Relaxed crystal structures

LiCu3Ti2O6 (C2/m), relaxed in r2SCAN:
{"group": "C2/m", "cell": {"a": 5.183, "b": 8.954, "c": 5.968, "beta": 106.88}, "sites": [["Li", "2a", 0, 0, 0], ["Ti", "4g", 0, 0.3332, 0], ["Cu", "2d", 0, 0.5, 0.5], ["Cu", "4h", 0, 0.1703, 0.5], ["O", "4i", 0.4194, 0, 0.1817], ["O", "8j", 0.8818, 0.1779, 0.1807]]}

K2TiO2(O2) (C2/c), relaxed in r2SCAN:
{"group": "C2/c", "cell": {"a": 10.001, "b": 7.793, "c": 5.329, "beta": 84.86}, "sites": [["K", "8f", 0.1664, 0.641, 0.2901], ["Ti", "4e", 0, 0.076, 0.25], ["O", "8f", 0.1216, 0.039, -0.0497], ["O", "8f", 0.0604, 0.3141, 0.3218]]}

Ba3TiO5 (P4/ncc), relaxed in r2SCAN:
{"group": "P4/ncc", "origin": 2, "cell": {"a": 7.353, "c": 11.911}, "sites": [["Ba", "8f", 0.9334, 0.0666, 0.25], ["Ba", "4c", 0.25, 0.25, -0.0007], ["Ti", "4b", 0.75, 0.25, 0], ["O", "4c", 0.25, 0.25, 0.281], ["O", "16g", 0.909, 0.3633, 0.0933]]}

Cs3CuTi2O6 (P1), relaxed in r2SCAN:
{"group": "P1", "cell": {"a": 6.942, "b": 7.869, "c": 6.081, "alpha": 80.21, "beta": 103.29, "gamma": 119.65}, "sites": [["Cs", "1a", 0.52, 0.02, 0.96], ["Cs", "1a", 0.1603, 0.2959, 0.7954], ["Cs", "1a", 0.7521, 0.4253, 0.354], ["Cu", "1a", 0.3795, -0.1356, 0.4721], ["Ti", "1a", 0.0123, -0.0283, 0.3136], ["Ti", "1a", 0.7289, 0.7039, 0.7852], ["O", "1a", -0.0634, -0.1705, 0.5879], ["O", "1a", 0.8364, 0.8254, 0.0602], ["O", "1a", 0.3076, 0.0459, 0.3108], ["O", "1a", -0.0233, 0.1776, 0.2845], ["O", "1a", 0.4654, 0.7053, 0.6614], ["O", "1a", 0.6619, 0.4579, 0.8398]]}

KTlTiO3 (Pbcm), relaxed in r2SCAN:
{"group": "Pbcm", "cell": {"a": 10.201, "b": 7.053, "c": 5.482}, "sites": [["K", "4d", 0.4123, 0.8993, 0.25], ["Tl", "4d", 0.0827, 0.8869, 0.25], ["Ti", "4d", 0.2571, 0.3333, 0.25], ["O", "4c", 0.1305, 0.25, 0], ["O", "4c", 0.3786, 0.25, 0], ["O", "4d", 0.2633, 0.5817, 0.25]]}

KTlTiO3 (P21/m), relaxed in r2SCAN:
{"group": "P2_1/m", "cell": {"a": 10.634, "b": 5.413, "c": 7.305, "beta": 100.86}, "sites": [["K", "2e", 0.4004, 0.25, 0.8697], ["K", "2e", 0.5811, 0.25, 0.4304], ["Tl", "2e", 0.0511, 0.25, 0.8499], ["Tl", "2e", 0.8884, 0.25, 0.3808], ["Ti", "2e", 0.2633, 0.25, 0.271], ["Ti", "2e", 0.728, 0.25, 0.8941], ["O", "4f", 0.1439, -0.0017, 0.14], ["O", "4f", 0.3848, -0.0005, 0.2276], ["O", "2e", 0.2698, 0.25, 0.511], ["O", "2e", 0.709, 0.25, 0.1323]]}

Cu2MgTiO4 (C2/c), relaxed in r2SCAN:
{"group": "C2/c", "cell": {"a": 11.911, "b": 6.078, "c": 5.22, "beta": 107}, "sites": [["Ti", "4e", 0, 0.1369, 0.25], ["Mg", "4e", 0, 0.6252, 0.25], ["Cu", "8f", 0.2496, 0.1248, 0.7458], ["O", "8f", 0.0887, 0.1149, 0.6347], ["O", "8f", 0.0906, 0.6374, 0.6535]]}

Na5Cu3Ti4O12 (C2/m), relaxed in r2SCAN:
{"group": "C2/m", "cell": {"a": 5.319, "b": 9.231, "c": 11.095, "beta": 89.74}, "sites": [["Na", "2a", 0, 0, 0], ["Na", "4g", 0, 0.3441, 0], ["Na", "4i", 0.6668, 0, 0.2626], ["Ti", "8j", 0.6668, 0.333, 0.2378], ["Cu", "2c", 0, 0, 0.5], ["Cu", "4h", 0, 0.3051, 0.5], ["O", "4i", 0.06, 0, 0.3375], ["O", "8j", 0.4712, 0.1964, 0.3365], ["O", "4i", 0.2956, 0, 0.142], ["O", "8j", 0.8552, 0.187, 0.1422]]}

Pb4HfTi3O12 (I4mm), relaxed in r2SCAN:
{"group": "I4mm", "cell": {"a": 7.872, "c": 8.568}, "sites": [["Pb", "8c", 0.2597, 0.2597, 0.25], ["Hf", "2a", 0, 0, 0.0365], ["Ti", "2a", 0, 0, 0.5186], ["Ti", "4b", 0, 0.5, 0.0229], ["O", "2a", 0, 0, 0.3125], ["O", "2a", 0, 0, 0.8075], ["O", "4b", 0, 0.5, 0.8189], ["O", "8d", 0.2592, 0, 0.072], ["O", "8d", 0.2481, 0, 0.5654]]}
